Relaxed crystal structures

Ge3TeSe2 (Cmc21), relaxed in r2SCAN+rVV10:
{"group": "Cmc2_1", "cell": {"a": 11.517, "b": 6.638, "c": 15.994}, "sites": [["Ge", "4a", 0, 0.6626, 0.3095], ["Ge", "8b", 0.1709, 0.1501, 0.3088], ["Te", "4a", 0, 0.319, 0.405], ["Se", "8b", 0.3326, 0.3216, 0.3912], ["Ge", "4a", 0, 0.9793, 0.1896], ["Ge", "8b", 0.1707, 0.492, 0.1894], ["Te", "4a", 0, 0.3197, 0.0936], ["Se", "8b", 0.3328, 0.3219, 0.1073]]}

Ge3TeS2 (C2/m), relaxed in r2SCAN+rVV10:
{"group": "C2/m", "cell": {"a": 6.447, "b": 11.187, "c": 8.866, "beta": 115.17}, "sites": [["Ge", "4i", 0.416, 0, 0.1227], ["Ge", "8j", 0.8988, 0.1724, 0.1218], ["Te", "4i", 0.1863, 0, 0.3212], ["S", "8j", 0.1579, 0.3327, 0.2694]]}
